Relaxed surfaces of AlS (P63/mmc)

Miller indices refer to the conventional cell with roughly a = 3.6 Å, c = 15.9 Å. A slab's termination, or an adsorbate's site, needn't be the most stable one. Unless it was free, the lattice is the bulk crystal's, which may come from another functional.

A (0001) slab (4 Al and 4 S atoms), relaxed in r2SCAN+rVV10:
8
Lattice="3.5634 0 0 -1.7817 3.086 0 0 0 26.5578" pbc="T T F"
S 1.782 1.029 6.96
Al 0 2.057 8.008
Al 0 2.057 10.599
S 1.782 1.029 11.647
S 0 2.057 14.911
Al 1.782 1.029 15.959
Al 1.782 1.029 18.55
S 0 2.057 19.598

A (10-16) slab (24 Al and 24 S atoms), relaxed in r2SCAN+rVV10 with the first 18 atoms held:
48
Lattice="3.5634 0 0 0 24.4075 0 0 0 26.1881" pbc="T T F"
S 1.782 0.781 10.981
S 1.782 19.94 11.186
S 1.782 12.205 11.651
Al 1.782 17.697 11.731
Al 0 13.668 11.776
Al 0 0.684 12.446
Al 1.782 4.713 12.401
S 0 6.176 12.526
S 0 22.848 12.992
S 0 17.599 13.196
S 0 9.864 13.662
Al 0 15.356 13.742
Al 1.782 11.327 13.787
Al 0 2.372 14.412
S 1.782 3.835 14.537
Al 1.782 22.75 14.457
S 1.782 20.507 15.003
S 1.782 15.258 15.207
S 0 9.148 6.929
S 1.782 5.87 7.137
S 1.782 16.793 7.543
Al 1.782 20.638 7.514
Al 1.782 8.189 7.729
Al 0 18.248 7.838
Al 0 5.345 8.453
S 0 21.896 8.524
S 0 3.076 8.925
S 0 14.538 9.631
Al 1.782 15.992 9.742
Al 0 19.955 9.764
S 1.782 8.401 10.11
Al 1.782 3.041 10.402
Al 0 7.014 10.39
Al 0 9.026 15.798
Al 1.782 12.999 15.786
S 1.782 7.639 16.078
Al 1.782 0.048 16.446
Al 0 20.493 16.424
S 0 1.501 16.557
S 0 12.964 17.263
Al 0 10.694 17.735
S 0 18.552 17.664
Al 0 22.199 18.35
Al 1.782 7.851 18.459
S 1.782 23.655 18.645
Al 1.782 19.809 18.674
S 1.782 10.17 19.052
S 0 6.892 19.259

A (21-32) slab (40 Al and 40 S atoms), relaxed in r2SCAN+rVV10:
80
Lattice="9.4279 0 0 -2.6937 16.0726 0 0 0 25.4691" pbc="T T F"
Al 1.805 3.951 6.664
S 5.195 11.885 7.334
S 2.007 9.454 7.438
S 0.857 1.694 7.849
S 4.141 3.738 7.835
S 1.999 14.131 8.133
Al 8.251 2.457 8.192
Al 7.129 11.719 8.395
Al 8.255 4.901 8.544
S 0.857 5.735 8.472
Al 3.642 10.439 8.492
S -1.478 9.639 8.561
Al 3.653 12.912 8.876
S 6.769 0.975 8.989
Al 0.778 10.311 9.1
S -1.473 13.651 9.167
Al 4.888 2.225 9.355
Al 0.776 12.825 9.484
Al 4.886 4.707 9.744
S 6.761 6.025 9.779
S 4.705 8.995 9.929
Al 1.417 2.108 10.05
S 3.361 0.861 10.289
Al 1.406 4.66 10.439
Al 6.644 10.036 10.457
S 4.701 13.851 10.688
Al 6.651 12.719 10.864
S 3.369 5.746 11.039
S 1.316 8.977 10.978
Al 7.482 1.897 11.066
S 0.052 0.778 11.374
Al 7.476 4.488 11.459
Al 3.352 9.904 11.593
S 1.323 13.541 11.671
Al 3.351 12.464 11.983
S 0.024 5.505 12.094
S 7.384 8.886 12.269
Al 3.97 1.754 12.351
S 6.077 0.768 12.534
Al 3.971 4.277 12.741
Al 0.07 9.764 12.728
S -2.036 13.273 12.935
Al 0.071 12.287 13.118
S 6.085 5.155 13.2
S 4.017 8.536 13.375
Al 0.69 1.577 13.486
S 2.717 0.5 13.799
Al 0.689 4.137 13.876
Al 5.992 9.553 14.01
S 3.988 13.263 14.096
S 0.672 8.295 14.43
Al 5.987 12.144 14.403
S 2.725 5.064 14.491
Al 6.818 1.322 14.605
S 8.768 0.19 14.781
Al 6.825 4.005 15.012
Al 2.634 9.381 15.03
S 0.679 13.18 15.18
Al 2.624 11.933 15.419
S -0.665 5.046 15.54
S 6.707 8.016 15.69
Al -0.846 9.334 15.725
Al 3.265 1.216 15.985
Al -0.847 11.816 16.114
S 5.514 0.39 16.302
Al 3.262 3.73 16.369
S 6.699 13.066 16.481
Al 0.387 1.129 16.594
S 5.518 4.402 16.908
Al 5.213 9.14 16.925
Al 0.399 3.602 16.977
S 3.183 8.306 16.997
Al 6.339 2.322 17.074
Al 5.217 11.584 17.277
S -0.652 15.982 17.336
S -0.101 10.303 17.634
S 3.184 12.347 17.621
S 2.034 4.587 18.031
S 8.273 2.156 18.135
Al 2.235 10.09 18.805

A (10-17) slab (24 Al and 24 S atoms), relaxed in r2SCAN+rVV10 with the first 22 atoms held:
48
Lattice="3.5634 0 0 1.7817 26.8241 0 0 0 25.3171" pbc="T T F"
Al 3.563 9.616 10.548
S 1.782 21.165 10.619
Al 1.782 13.637 10.805
S 3.563 7.338 10.924
Al 3.563 22.614 10.853
S 3.563 15.087 11.039
Al 1.782 26.635 11.11
Al 1.782 7.131 12.378
S 3.563 18.679 12.449
Al 3.563 11.152 12.635
S 3.563 26.428 12.564
Al 1.782 20.129 12.683
S 1.782 4.853 12.753
S 1.782 12.602 12.869
Al 3.563 24.15 12.939
Al 3.563 4.646 14.207
S 1.782 16.194 14.278
S 1.782 23.943 14.393
Al 1.782 8.667 14.464
Al 3.563 17.644 14.512
S 3.563 10.117 14.698
Al 1.782 21.665 14.769
S 1.782 26.183 6.921
Al 3.563 3.178 7.299
Al 1.782 0.78 7.392
S 3.563 12.953 7.566
S 1.782 16.203 7.909
S 1.782 4.34 8.41
Al 3.563 15.19 8.639
Al 1.782 12.191 8.737
S 3.563 23.681 8.783
Al 1.782 25.121 8.994
S 1.782 9.882 9.073
Al 1.782 2.3 9.483
S 3.563 2.151 10.896
S 3.563 2.306 14.421
Al 1.782 2.157 15.834
S 3.563 21.399 16.244
Al 3.563 6.16 16.323
S 1.782 7.6 16.534
Al 3.563 19.09 16.58
Al 1.782 16.091 16.678
S 1.782 0.117 16.908
S 3.563 15.079 17.408
S 1.782 18.328 17.751
Al 1.782 3.677 17.925
Al 3.563 1.28 18.019
S 3.563 5.098 18.396

A (11-23) slab (28 Al and 28 S atoms), relaxed in r2SCAN+rVV10:
56
Lattice="6.172 0 0 3.086 16.7766 0 0 0 25.5463" pbc="T T F"
S 1.081 0.916 6.85
S 4.993 11.935 7.49
Al 5.462 1.828 7.654
S 1.876 9.666 7.689
S 1.093 5.433 8.253
Al 7.068 11.625 8.268
Al 5.467 4.231 8.408
S 4.083 0.322 8.63
Al 3.854 10.195 8.688
Al 2.024 1.4 8.841
S 8.026 13.491 9.11
S 5.119 8.506 9.442
Al 3.847 12.49 9.527
Al 2.032 3.902 9.629
Al 7.102 9.556 9.961
S 4.092 4.903 10.073
S 4.12 16.649 10.343
Al 5.134 0.84 10.655
Al 7.074 12.054 10.881
S 2.106 8.029 11.131
S 5.107 13.178 11.244
Al 5.144 3.321 11.437
Al 4.173 9.02 11.545
S 1.04 4.287 11.721
S 7.197 16.092 12.053
Al 2.043 0.32 12.37
Al 4.136 11.417 12.471
S 5.228 7.346 12.729
S 8.247 12.502 12.747
Al 2.048 2.78 13.137
Al 7.214 8.41 13.22
S 4.118 3.772 13.452
S 4.123 15.586 13.784
Al 7.107 10.887 13.99
Al 8.224 16.549 14.071
S 2.15 6.668 14.317
S 5.064 11.839 14.534
Al 4.179 7.688 14.707
Al 5.138 2.259 14.856
S 1.04 3.216 15.16
S 7.176 14.962 15.435
Al 3.964 10.141 15.716
Al 5.121 15.974 15.879
S 8.173 11.35 16.046
S 5.279 6.345 16.295
Al 7.457 7.143 16.397
Al 6.882 9.538 16.495
Al 2.036 1.703 16.665
S 4.089 2.782 16.879
Al 8.547 15.636 17.104
S 4.178 14.449 17.255
Al 4.001 7.844 17.438
S 4.981 9.891 17.826
Al 5.459 1.276 17.858
S 2.38 6.651 18.288
S 1.085 2.169 18.653

A (10-13) slab (40 Al and 40 S atoms), relaxed in r2SCAN+rVV10 with the first 30 atoms held:
80
Lattice="7.1268 0 0 1.7817 18.401 0 0 0 27.3076" pbc="T T F"
Al 1.782 6.6 11.849
Al 5.345 6.6 11.849
S 3.563 1.32 12.347
S 7.127 1.32 12.347
Al 1.782 15.542 12.294
Al 5.345 15.542 12.294
S 3.563 14.119 12.656
S 7.127 14.119 12.656
S 3.563 10.262 12.791
S 7.127 10.262 12.791
S 1.782 4.659 13.1
S 5.345 4.659 13.1
Al 1.782 8.839 13.153
Al 5.345 8.839 13.153
Al 1.782 17.781 13.597
Al 5.345 17.781 13.597
Al 3.563 5.047 14.516
Al 7.127 5.047 14.516
Al 3.563 13.989 14.961
Al 7.127 13.989 14.961
S 3.563 18.169 15.014
S 7.127 18.169 15.014
S 1.782 12.566 15.323
S 5.345 12.566 15.323
S 1.782 8.71 15.458
S 5.345 8.71 15.458
S 3.563 3.107 15.767
S 7.127 3.107 15.767
Al 3.563 7.286 15.82
Al 7.127 7.286 15.82
S 7.125 2.017 6.461
S 3.564 11.161 6.525
S 7.127 11.161 6.525
S 3.586 17.062 7.213
S 7.102 17.062 7.214
Al 3.562 0.04 7.4
Al 7.126 0.025 7.403
Al 1.782 10.525 7.606
Al 5.346 10.525 7.606
S 1.782 8.134 7.803
S 5.346 8.133 7.803
Al 3.562 2.188 8.64
Al 7.125 2.205 8.654
Al 3.564 8.128 9.229
Al 7.127 8.123 9.229
Al 3.587 17.089 9.601
Al 7.102 17.087 9.602
S 1.805 3.024 9.752
S 5.319 3.023 9.753
S 1.781 11.546 9.765
S 5.347 11.546 9.765
S 5.344 15.641 9.978
S 1.781 15.715 9.975
S 3.564 6.138 10.446
S 7.127 6.131 10.445
Al 3.564 10.319 10.489
Al 7.127 10.316 10.49
Al 5.341 0.949 10.912
Al 1.786 0.95 10.912
Al 3.563 16.237 16.29
Al 7.127 16.208 16.275
Al 1.785 3.468 17.105
Al 5.347 3.594 17.131
Al 1.732 12.173 17.643
Al 5.398 12.174 17.644
S 1.761 16.632 17.691
S 5.366 16.633 17.69
Al 5.301 5.972 18.029
S 7.128 10.915 18.124
S 7.166 7.234 18.187
S 3.47 7.271 18.184
S 3.565 11.088 18.223
Al 1.77 5.646 18.524
Al 2.026 14.534 18.721
Al 5.102 14.535 18.721
S 1.821 1.903 18.799
S 5.384 2.368 19.098
Al 3.326 3.602 19.47
Al 7.447 3.574 19.497
S 3.564 14.991 20.24
